Relaxed structures from a DFT study of the N vacancy at the extrinsic stacking fault on (0001) in GaN (P63mc)

They can include metastable forms and reference structures, such as a clean host or a free molecule. Learned potentials proposed many of the starting structures, and made any amorphous part.

A guest at one site (Ga132N131, charge +1), relaxed in r2SCAN:
263
Lattice="9.551 -5.5143 0 0 11.0286 0 0 0 28.5262" pbc="T T T"
Ga 4.776 -2.757 -0.002
Ga 7.96 -2.757 -0.002
Ga 0 0 -0.002
Ga 3.184 0 -0.002
Ga 6.368 0 -0.002
Ga 1.592 2.757 -0.002
Ga 4.776 2.757 -0.002
Ga 7.96 2.757 -0.002
Ga 0.001 5.514 -0.002
Ga 3.184 5.514 -0.002
Ga 6.368 5.514 -0.002
Ga 1.592 8.271 -0.002
N 4.776 -2.757 1.95
N 7.96 -2.757 1.95
N 0.001 0 1.95
N 3.184 0 1.95
N 6.368 0 1.95
N 1.592 2.757 1.95
N 4.776 2.757 1.95
N 7.96 2.757 1.95
N 0.001 5.514 1.95
N 3.184 5.514 1.95
N 6.368 5.514 1.95
N 1.592 8.271 1.95
Ga 6.368 -3.676 2.588
Ga 1.592 -0.919 2.588
Ga 4.776 -0.919 2.588
Ga 7.96 -0.919 2.588
Ga 0.001 1.838 2.588
Ga 3.184 1.838 2.588
Ga 6.368 1.838 2.588
Ga 1.592 4.595 2.588
Ga 4.776 4.595 2.588
Ga 7.96 4.595 2.588
Ga 0.001 7.352 2.588
Ga 3.184 7.352 2.588
N 6.368 -3.676 4.543
N 1.593 -0.919 4.543
N 4.776 -0.919 4.543
N 7.96 -0.919 4.543
N 0.001 1.838 4.543
N 3.184 1.838 4.543
N 6.368 1.838 4.543
N 1.593 4.595 4.543
N 4.776 4.595 4.543
N 7.96 4.595 4.543
N 0.001 7.352 4.543
N 3.184 7.352 4.543
Ga 4.776 -2.757 5.177
Ga 7.96 -2.757 5.177
Ga 0.001 0 5.177
Ga 3.184 0 5.177
Ga 6.368 0 5.177
Ga 1.592 2.757 5.177
Ga 4.776 2.757 5.177
Ga 7.96 2.757 5.177
Ga 0.001 5.514 5.177
Ga 3.184 5.514 5.177
Ga 6.368 5.514 5.177
Ga 1.592 8.271 5.177
N 4.776 -2.757 7.135
N 7.96 -2.757 7.135
N 0.001 0 7.136
N 3.184 0 7.136
N 6.367 0 7.135
N 1.592 2.757 7.136
N 4.776 2.757 7.135
N 7.96 2.758 7.135
N 0.001 5.514 7.135
N 3.184 5.514 7.135
N 6.369 5.514 7.135
N 1.593 8.271 7.135
Ga 6.368 -3.676 7.766
Ga 1.593 -0.92 7.764
Ga 4.776 -0.919 7.766
Ga 7.96 -0.919 7.766
Ga 0 1.838 7.764
Ga 3.185 1.838 7.764
Ga 6.368 1.838 7.766
Ga 1.593 4.595 7.766
Ga 4.777 4.595 7.766
Ga 7.96 4.595 7.766
Ga 0.001 7.352 7.766
Ga 3.184 7.352 7.766
N 6.367 -3.676 9.725
N 1.593 -0.92 9.728
N 4.774 -0.918 9.73
N 7.959 -0.919 9.725
N 0 1.838 9.728
N 3.185 1.838 9.728
N 6.369 1.839 9.725
N 1.593 4.593 9.73
N 4.777 4.596 9.725
N 7.962 4.596 9.73
N 0.001 7.351 9.725
N 3.184 7.351 9.725
Ga 0.002 0 10.346
Ga 3.183 0 10.346
Ga 1.592 2.756 10.346
Ga 7.957 -2.755 10.354
Ga 6.369 0.001 10.355
Ga 9.55 0 10.355
Ga 4.779 2.759 10.354
Ga 7.961 2.756 10.355
Ga 3.186 5.514 10.355
Ga 6.367 5.516 10.355
Ga 1.592 8.268 10.354
Ga 4.775 8.27 10.355
N 4.774 -2.756 12.317
N 7.959 -2.757 12.316
N 0.005 0.002 12.331
N 3.18 0.002 12.331
N 6.366 0.001 12.317
N 1.592 2.752 12.331
N 4.777 2.758 12.316
N 7.962 2.758 12.317
N 0.001 5.511 12.317
N 3.184 5.511 12.317
N 6.37 5.515 12.317
N 1.592 8.27 12.316
Ga 7.954 -4.59 12.95
Ga 9.544 -1.836 12.95
Ga 1.592 0.919 12.906
Ga 4.782 0.924 12.95
Ga 3.192 3.678 12.95
Ga 0.002 9.183 12.95
Ga 3.182 9.183 12.95
Ga 6.366 -1.837 12.952
Ga 7.96 0.919 12.951
Ga 6.37 3.677 12.952
Ga 1.592 6.431 12.952
Ga 4.776 6.433 12.951
N 7.978 -4.598 14.907
N 3.177 -1.821 14.907
N 6.368 -1.838 14.908
N 4.758 0.916 14.907
N 7.96 0.919 14.909
N 0.012 3.662 14.907
N 3.173 3.662 14.907
N 6.368 3.676 14.908
N 1.592 6.434 14.908
N 4.776 6.433 14.909
N 0.007 9.207 14.907
Ga 6.367 -3.673 15.558
Ga 9.542 -3.671 15.562
Ga 4.78 -0.921 15.559
Ga 7.957 -0.92 15.558
Ga 3.194 1.843 15.562
Ga 6.369 1.841 15.558
Ga 1.592 4.6 15.559
Ga 4.779 4.594 15.558
Ga 7.956 4.593 15.559
Ga 0.003 7.35 15.558
Ga 3.182 7.35 15.558
Ga 1.592 10.098 15.562
N 6.371 -3.679 17.502
N 1.592 -0.906 17.493
N 4.777 -0.92 17.503
N 7.963 -0.92 17.502
N 0.012 1.831 17.493
N 3.173 1.831 17.492
N 6.365 1.836 17.502
N 1.592 4.596 17.503
N 4.773 4.594 17.502
N 7.959 4.595 17.503
N 0 7.356 17.502
N 3.185 7.356 17.502
Ga 4.778 -2.758 18.157
Ga 7.956 -2.755 18.153
Ga 3.19 -0.004 18.159
Ga 6.369 -0.002 18.157
Ga 1.592 2.764 18.159
Ga 4.78 2.759 18.153
Ga 7.958 2.756 18.157
Ga 0.001 5.516 18.157
Ga 3.184 5.516 18.157
Ga 6.366 5.513 18.157
Ga 9.545 5.511 18.159
Ga 1.592 8.267 18.153
N 4.777 -2.757 20.099
N 7.963 -2.759 20.094
N 0.001 0 20.097
N 3.184 0 20.097
N 6.369 -0.001 20.099
N 1.592 2.757 20.097
N 4.772 2.755 20.094
N 7.958 2.757 20.099
N 0.001 5.515 20.099
N 3.184 5.515 20.099
N 6.367 5.513 20.099
N 1.592 8.275 20.094
Ga 6.369 -3.677 20.749
Ga 4.777 -0.92 20.75
Ga 7.961 -0.919 20.749
Ga 6.367 1.837 20.749
Ga 1.592 4.597 20.75
Ga 4.775 4.595 20.749
Ga 7.958 4.594 20.75
Ga 0 7.354 20.749
Ga 3.185 7.354 20.749
Ga 1.592 -0.918 20.751
Ga 0.001 1.837 20.751
Ga 3.183 1.837 20.751
N 6.369 -3.676 22.692
N 1.592 -0.919 22.693
N 4.776 -0.919 22.693
N 7.96 -0.92 22.692
N 0.001 1.838 22.693
N 3.184 1.838 22.693
N 6.367 1.838 22.692
N 1.592 4.595 22.693
N 4.776 4.594 22.692
N 7.96 4.595 22.693
N 0.001 7.353 22.692
N 3.184 7.353 22.692
Ga 4.776 -2.757 23.341
Ga 7.96 -2.757 23.342
Ga 0 0 23.343
Ga 3.184 0 23.343
Ga 6.368 0 23.341
Ga 1.592 2.757 23.343
Ga 4.776 2.757 23.342
Ga 7.96 2.757 23.341
Ga 0 5.514 23.341
Ga 3.184 5.514 23.341
Ga 6.368 5.514 23.341
Ga 1.592 8.271 23.342
N 4.776 -2.757 25.287
N 7.96 -2.757 25.288
N 0 0 25.288
N 3.184 0 25.288
N 6.368 0 25.287
N 1.592 2.757 25.288
N 4.776 2.757 25.288
N 7.96 2.757 25.287
N 0 5.514 25.287
N 3.184 5.514 25.287
N 6.368 5.514 25.287
N 1.592 8.271 25.288
Ga 6.368 -3.677 25.933
Ga 1.592 -0.919 25.934
Ga 4.776 -0.919 25.933
Ga 7.96 -0.919 25.933
Ga 0 1.838 25.934
Ga 3.184 1.838 25.934
Ga 6.368 1.838 25.933
Ga 1.592 4.595 25.933
Ga 4.776 4.595 25.933
Ga 7.959 4.595 25.933
Ga 0 7.352 25.933
Ga 3.184 7.352 25.933
N 6.368 -3.676 27.882
N 1.592 -0.919 27.883
N 4.776 -0.919 27.882
N 7.96 -0.919 27.882
N 0.001 1.838 27.883
N 3.184 1.838 27.883
N 6.368 1.838 27.882
N 1.592 4.595 27.882
N 4.776 4.595 27.882
N 7.96 4.595 27.882
N 0.001 7.352 27.882
N 3.184 7.352 27.882

A guest at one site (Ga132N131, charge +1), relaxed in r2SCAN:
263
Lattice="9.551 -5.5143 0 0 11.0286 0 0 0 28.5262" pbc="T T T"
N 4.775 -2.757 1.951
N 7.959 -2.757 1.951
N -0.001 0 1.951
N 3.183 0 1.951
N 6.367 0 1.95
N 1.591 2.757 1.951
N 4.775 2.757 1.951
N 7.959 2.757 1.951
N -0.001 5.514 1.951
N 3.183 5.514 1.95
N 6.367 5.514 1.951
N 1.591 8.272 1.951
Ga 6.367 -3.676 2.585
Ga 1.592 -0.919 2.585
Ga 4.775 -0.919 2.585
Ga 7.959 -0.919 2.585
Ga 0 1.838 2.585
Ga 3.183 1.838 2.585
Ga 6.367 1.838 2.585
Ga 1.591 4.595 2.585
Ga 4.775 4.595 2.585
Ga 7.959 4.595 2.585
Ga 0 7.353 2.585
Ga 3.183 7.352 2.585
N 6.367 -3.676 4.544
N 1.591 -0.919 4.544
N 4.775 -0.919 4.543
N 7.959 -0.919 4.543
N -0.001 1.838 4.544
N 3.183 1.838 4.544
N 6.367 1.838 4.543
N 1.591 4.595 4.543
N 4.775 4.596 4.543
N 7.959 4.596 4.544
N -0.001 7.353 4.544
N 3.183 7.353 4.543
Ga 4.775 -2.757 5.174
Ga 7.958 -2.756 5.174
Ga -0.001 0 5.171
Ga 3.184 0 5.174
Ga 6.367 0 5.174
Ga 1.592 2.758 5.174
Ga 4.775 2.758 5.174
Ga 7.958 2.757 5.174
Ga -0.001 5.514 5.174
Ga 3.183 5.515 5.174
Ga 6.366 5.515 5.174
Ga 1.591 8.271 5.174
N 4.775 -2.757 7.133
N 7.959 -2.757 7.137
N -0.001 0 7.137
N 3.182 0 7.137
N 6.367 0 7.134
N 1.59 2.757 7.137
N 4.775 2.758 7.133
N 7.959 2.758 7.136
N -0.001 5.514 7.133
N 3.183 5.515 7.134
N 6.367 5.514 7.136
N 1.591 8.273 7.136
Ga 6.365 -3.675 7.764
Ga 1.592 -0.919 7.755
Ga 4.776 -0.919 7.764
Ga 7.959 -0.917 7.765
Ga -0.001 1.84 7.755
Ga 3.185 1.84 7.764
Ga 6.366 1.838 7.764
Ga 1.591 4.597 7.765
Ga 4.774 4.595 7.764
Ga 7.957 4.595 7.755
Ga -0.001 7.351 7.764
Ga 3.184 7.352 7.764
N 6.366 -3.675 9.723
N 1.587 -0.916 9.737
N 4.773 -0.918 9.725
N 7.959 -0.921 9.725
N -0.001 1.834 9.737
N 3.184 1.839 9.723
N 6.369 1.84 9.725
N 1.591 4.593 9.725
N 4.777 4.597 9.725
N 7.962 4.598 9.737
N -0.001 7.352 9.723
N 3.181 7.355 9.725
Ga -0.001 0 10.302
Ga 4.773 -2.755 10.356
Ga 7.951 -2.754 10.354
Ga 3.189 0.006 10.354
Ga 6.367 0 10.355
Ga 7.96 2.75 10.354
Ga 1.599 2.76 10.354
Ga 4.777 2.759 10.356
Ga -0.001 5.513 10.356
Ga 3.183 5.515 10.355
Ga 6.361 5.52 10.354
Ga 1.59 8.264 10.354
N 4.775 -2.757 12.313
N 7.97 -2.771 12.312
N 3.165 -0.002 12.312
N 6.367 0 12.313
N 1.58 2.744 12.312
N 4.774 2.758 12.313
N 7.965 2.775 12.312
N -0.001 5.516 12.313
N 3.183 5.515 12.313
N 6.385 5.512 12.312
N 1.585 8.289 12.312
Ga 7.95 -4.589 12.965
Ga 3.187 -1.84 12.964
Ga 6.364 -1.839 12.962
Ga 1.601 0.926 12.966
Ga 4.776 0.923 12.962
Ga 7.961 0.918 12.962
Ga -0.001 3.682 12.964
Ga 3.186 3.676 12.962
Ga 6.363 3.675 12.964
Ga 1.589 6.432 12.962
Ga 4.774 6.437 12.962
Ga -0.001 9.181 12.966
N 7.97 -4.601 14.897
N 3.185 -1.838 14.908
N 6.37 -1.839 14.907
N 1.58 0.913 14.897
N 4.772 0.917 14.907
N 7.958 0.923 14.907
N 0 3.678 14.908
N 3.18 3.676 14.907
N 6.366 3.676 14.908
N 1.592 6.438 14.907
N 4.778 6.432 14.907
N 0 9.204 14.897
Ga 6.364 -3.674 15.556
Ga 1.598 -0.922 15.562
Ga 4.777 -0.92 15.561
Ga 7.959 -0.916 15.561
Ga 0 1.846 15.562
Ga 3.187 1.841 15.556
Ga 6.365 1.838 15.561
Ga 1.591 4.598 15.561
Ga 4.773 4.594 15.561
Ga 7.953 4.592 15.562
Ga 0 7.349 15.556
Ga 3.185 7.352 15.561
N 6.371 -3.678 17.499
N 1.591 -0.918 17.502
N 4.776 -0.92 17.504
N 7.959 -0.917 17.504
N 0 1.838 17.501
N 3.179 1.836 17.499
N 6.366 1.838 17.504
N 1.591 4.597 17.504
N 4.774 4.594 17.504
N 7.96 4.596 17.502
N 0 7.358 17.499
N 3.185 7.352 17.504
Ga 4.777 -2.758 18.156
Ga 7.96 -2.755 18.157
Ga 0 0 18.157
Ga 3.184 -0.001 18.157
Ga 6.367 0 18.158
Ga 1.591 2.759 18.157
Ga 4.773 2.756 18.156
Ga 7.957 2.757 18.157
Ga 0 5.517 18.156
Ga 3.183 5.515 18.158
Ga 6.366 5.513 18.157
Ga 1.593 8.272 18.157
N 4.776 -2.758 20.099
N 7.959 -2.757 20.1
N 0 0 20.1
N 3.183 0 20.1
N 6.367 0 20.101
N 1.591 2.757 20.1
N 4.774 2.756 20.099
N 7.959 2.757 20.1
N 0 5.516 20.099
N 3.183 5.514 20.101
N 6.367 5.514 20.1
N 1.592 8.272 20.1
Ga 6.368 -3.677 20.749
Ga 1.592 -0.919 20.749
Ga 4.775 -0.92 20.749
Ga 7.959 -0.919 20.749
Ga 0 1.838 20.749
Ga 3.183 1.838 20.749
Ga 6.367 1.838 20.749
Ga 1.591 4.596 20.749
Ga 4.775 4.595 20.749
Ga 7.959 4.595 20.749
Ga 0 7.353 20.749
Ga 3.184 7.352 20.749
N 6.367 -3.676 22.695
N 1.591 -0.919 22.695
N 4.775 -0.919 22.695
N 7.959 -0.919 22.695
N 0 1.838 22.695
N 3.183 1.838 22.695
N 6.367 1.838 22.695
N 1.591 4.595 22.695
N 4.775 4.595 22.695
N 7.959 4.595 22.695
N 0 7.353 22.695
N 3.183 7.352 22.695
Ga 4.775 -2.757 23.341
Ga 7.959 -2.757 23.341
Ga 0 0 23.341
Ga 3.183 0 23.341
Ga 6.367 0 23.34
Ga 1.591 2.757 23.341
Ga 4.775 2.757 23.341
Ga 7.959 2.757 23.341
Ga 0 5.514 23.341
Ga 3.183 5.514 23.34
Ga 6.367 5.514 23.341
Ga 1.592 8.271 23.341
N 4.775 -2.757 25.29
N 7.959 -2.757 25.29
N 0 0 25.29
N 3.183 0 25.29
N 6.367 0 25.29
N 1.591 2.757 25.29
N 4.775 2.757 25.29
N 7.959 2.757 25.29
N 0 5.514 25.29
N 3.183 5.514 25.29
N 6.367 5.514 25.29
N 1.591 8.271 25.29
Ga 6.367 -3.676 25.931
Ga 1.591 -0.919 25.932
Ga 4.775 -0.919 25.931
Ga 7.959 -0.919 25.931
Ga 0 1.838 25.932
Ga 3.183 1.838 25.931
Ga 6.367 1.838 25.931
Ga 1.591 4.595 25.931
Ga 4.775 4.595 25.931
Ga 7.959 4.595 25.932
Ga 0 7.352 25.931
Ga 3.183 7.352 25.931
N 6.367 -3.676 27.884
N 1.591 -0.919 27.884
N 4.775 -0.919 27.884
N 7.959 -0.919 27.884
N 0 1.838 27.884
N 3.183 1.838 27.884
N 6.367 1.838 27.884
N 1.591 4.595 27.884
N 4.775 4.595 27.884
N 7.959 4.595 27.884
N 0 7.352 27.884
N 3.183 7.352 27.884
Ga 4.775 -2.757 28.522
Ga 7.959 -2.757 28.522
Ga 0 0 28.522
Ga 3.183 0 28.522
Ga 6.367 0 28.522
Ga 1.591 2.757 28.522
Ga 4.775 2.757 28.522
Ga 7.959 2.757 28.522
Ga 0 5.514 28.522
Ga 3.183 5.514 28.522
Ga 6.367 5.514 28.522
Ga 1.591 8.271 28.522

A guest at one site (Ga132N131, charge +1), relaxed in r2SCAN:
263
Lattice="9.551 -5.5143 0 0 11.0286 0 0 0 28.5262" pbc="T T T"
Ga 4.776 -2.758 -0.001
Ga 7.959 -2.758 -0.001
Ga 0 -0.001 0
Ga 3.184 -0.001 0
Ga 6.368 -0.001 0
Ga 1.592 2.757 0
Ga 4.776 2.757 0
Ga 7.96 2.757 -0.001
Ga 0 5.514 -0.001
Ga 3.184 5.514 0
Ga 6.368 5.514 -0.001
Ga 1.592 8.271 -0.001
N 4.776 -2.758 1.948
N 7.959 -2.758 1.948
N 0 0 1.948
N 3.184 0 1.949
N 6.368 0 1.948
N 1.592 2.757 1.949
N 4.776 2.757 1.949
N 7.96 2.757 1.948
N 0 5.514 1.948
N 3.184 5.514 1.948
N 6.368 5.514 1.948
N 1.592 8.271 1.948
Ga 6.368 -3.677 2.59
Ga 1.592 -0.92 2.59
Ga 4.776 -0.92 2.59
Ga 7.96 -0.92 2.59
Ga 0 1.838 2.59
Ga 3.184 1.838 2.59
Ga 6.368 1.838 2.59
Ga 1.592 4.595 2.59
Ga 4.776 4.595 2.59
Ga 7.96 4.595 2.59
Ga 0 7.352 2.59
Ga 3.184 7.352 2.59
N 6.368 -3.677 4.542
N 1.592 -0.919 4.542
N 4.776 -0.919 4.542
N 7.96 -0.919 4.542
N 0 1.838 4.542
N 3.184 1.838 4.542
N 6.368 1.838 4.542
N 1.592 4.595 4.542
N 4.776 4.595 4.542
N 7.96 4.595 4.542
N 0 7.352 4.542
N 3.184 7.352 4.542
Ga 4.776 -2.758 5.18
Ga 7.96 -2.757 5.18
Ga 0 0 5.18
Ga 3.184 0 5.18
Ga 6.368 0 5.18
Ga 1.592 2.757 5.18
Ga 4.776 2.757 5.18
Ga 7.96 2.757 5.18
Ga 0 5.514 5.18
Ga 3.184 5.514 5.18
Ga 6.368 5.514 5.18
Ga 1.592 8.271 5.18
N 4.776 -2.758 7.135
N 7.96 -2.757 7.135
N 0.001 0 7.135
N 3.184 0 7.135
N 6.368 0 7.135
N 1.592 2.757 7.135
N 4.776 2.757 7.135
N 7.959 2.757 7.135
N 0 5.514 7.135
N 3.184 5.514 7.135
N 6.368 5.514 7.135
N 1.592 8.271 7.135
Ga 6.368 -3.677 7.768
Ga 1.592 -0.92 7.769
Ga 4.776 -0.92 7.769
Ga 7.959 -0.919 7.769
Ga 0 1.838 7.769
Ga 3.184 1.838 7.769
Ga 6.368 1.838 7.769
Ga 1.592 4.595 7.769
Ga 4.776 4.595 7.769
Ga 7.96 4.595 7.769
Ga 0 7.352 7.768
Ga 3.184 7.352 7.769
N 6.368 -3.677 9.726
N 1.592 -0.92 9.727
N 4.776 -0.92 9.727
N 7.959 -0.919 9.727
N 0 1.838 9.727
N 3.184 1.838 9.728
N 6.368 1.838 9.727
N 1.592 4.595 9.727
N 4.776 4.595 9.727
N 7.961 4.595 9.727
N 0 7.352 9.726
N 3.184 7.351 9.727
Ga 4.776 -2.758 10.356
Ga 7.959 -2.757 10.356
Ga 0.001 0 10.357
Ga 3.184 -0.001 10.355
Ga 6.367 0 10.357
Ga 1.592 2.757 10.355
Ga 4.777 2.757 10.355
Ga 7.961 2.757 10.356
Ga 0 5.515 10.356
Ga 3.184 5.513 10.357
Ga 6.368 5.515 10.356
Ga 1.592 8.27 10.356
N 7.959 -2.757 12.318
N 0.003 0.001 12.323
N 3.184 -0.001 12.321
N 6.366 0.001 12.323
N 1.592 2.757 12.321
N 4.776 2.757 12.321
N 7.961 2.758 12.318
N -0.001 5.514 12.318
N 3.184 5.511 12.323
N 6.369 5.514 12.318
N 1.592 8.27 12.318
N 4.776 8.27 12.318
Ga 9.548 -1.837 12.949
Ga 1.593 0.919 12.943
Ga 4.775 0.919 12.943
Ga 3.184 3.675 12.943
Ga 6.371 3.678 12.949
Ga 3.184 9.186 12.949
Ga 7.959 -4.594 12.951
Ga 6.366 -1.84 12.951
Ga 7.96 0.92 12.951
Ga 1.59 6.433 12.951
Ga 4.778 6.433 12.951
Ga 0.002 9.189 12.951
N 7.962 -4.594 14.913
N 6.365 -1.837 14.913
N 9.55 -1.838 14.911
N 1.597 0.921 14.927
N 4.771 0.921 14.927
N 7.957 0.92 14.913
N 3.184 3.671 14.927
N 6.369 3.677 14.91
N 1.592 6.43 14.913
N 4.776 6.43 14.913
N 0.003 9.191 14.913
N 3.184 9.188 14.911
Ga 6.368 -3.677 15.547
Ga 9.546 -3.671 15.545
Ga 4.774 -0.927 15.545
Ga 7.957 -0.918 15.546
Ga 3.184 1.838 15.501
Ga 6.373 1.844 15.545
Ga 1.584 4.597 15.545
Ga 4.784 4.597 15.545
Ga 7.962 4.596 15.546
Ga 3.184 7.349 15.546
Ga 0 7.352 15.547
Ga 1.594 10.101 15.545
N 6.368 -3.676 17.504
N 1.6 -0.903 17.502
N 4.768 -0.902 17.502
N 7.96 -0.92 17.502
N 0.019 1.836 17.502
N 6.349 1.836 17.502
N 1.603 4.58 17.502
N 4.765 4.58 17.502
N 7.959 4.595 17.502
N 0 7.352 17.504
N 3.184 7.352 17.502
Ga 7.959 -2.754 18.154
Ga 3.184 -0.009 18.159
Ga 6.371 -0.003 18.154
Ga 9.548 -0.002 18.154
Ga 1.584 2.761 18.159
Ga 4.784 2.761 18.159
Ga 7.96 2.76 18.154
Ga 3.184 5.518 18.154
Ga 6.371 5.512 18.154
Ga 9.548 5.512 18.154
Ga 1.595 8.269 18.154
Ga 4.773 8.269 18.154
N 4.775 -2.754 20.097
N 7.963 -2.759 20.097
N 3.184 0.011 20.089
N 6.37 -0.002 20.096
N 1.602 2.751 20.089
N 4.766 2.751 20.089
N 7.956 2.755 20.097
N 0.003 5.512 20.097
N 3.184 5.517 20.096
N 6.365 5.512 20.097
N 9.549 5.512 20.096
N 1.593 8.274 20.097
Ga 6.368 -3.677 20.747
Ga 9.548 -3.683 20.748
Ga 4.783 -0.92 20.748
Ga 7.962 -0.921 20.75
Ga 6.371 1.832 20.748
Ga 1.595 4.601 20.748
Ga 4.773 4.601 20.748
Ga 7.957 4.593 20.75
Ga 0 7.352 20.747
Ga 3.184 7.355 20.75
Ga 1.585 10.109 20.748
Ga 3.184 1.838 20.764
N 6.368 -3.677 22.69
N 1.594 -0.918 22.688
N 4.774 -0.918 22.688
N 7.959 -0.919 22.691
N 0.003 1.839 22.688
N 3.184 1.838 22.696
N 6.365 1.839 22.688
N 1.592 4.592 22.688
N 4.776 4.592 22.688
N 7.96 4.595 22.691
N 0 7.352 22.69
N 3.184 7.352 22.691
Ga 4.776 -2.758 23.341
Ga 7.959 -2.758 23.341
Ga 0.001 0 23.341
Ga 3.184 -0.002 23.346
Ga 6.367 0 23.342
Ga 1.591 2.757 23.346
Ga 4.777 2.757 23.346
Ga 7.96 2.757 23.341
Ga 0 5.514 23.341
Ga 3.184 5.513 23.341
Ga 6.368 5.514 23.341
Ga 1.592 8.271 23.341
N 4.776 -2.757 25.285
N 7.96 -2.758 25.285
N 0.001 0 25.285
N 3.184 -0.001 25.287
N 6.367 0 25.285
N 1.592 2.757 25.287
N 4.776 2.757 25.287
N 7.959 2.756 25.285
N 0.001 5.514 25.285
N 3.184 5.514 25.285
N 6.367 5.514 25.285
N 1.592 8.272 25.285
Ga 6.368 -3.677 25.933
Ga 1.592 -0.92 25.935
Ga 4.776 -0.92 25.935
Ga 7.96 -0.92 25.933
Ga 0 1.837 25.935
Ga 3.184 1.838 25.936
Ga 6.368 1.837 25.935
Ga 1.592 4.595 25.935
Ga 4.776 4.595 25.935
Ga 7.959 4.595 25.933
Ga 0 7.352 25.933
Ga 3.184 7.352 25.933
N 6.368 -3.677 27.88
N 1.592 -0.919 27.881
N 4.776 -0.919 27.881
N 7.96 -0.919 27.88
N 0 1.838 27.881
N 3.184 1.838 27.881
N 6.368 1.838 27.881
N 1.592 4.595 27.881
N 4.776 4.595 27.881
N 7.96 4.595 27.88
N 0 7.352 27.88
N 3.184 7.352 27.88
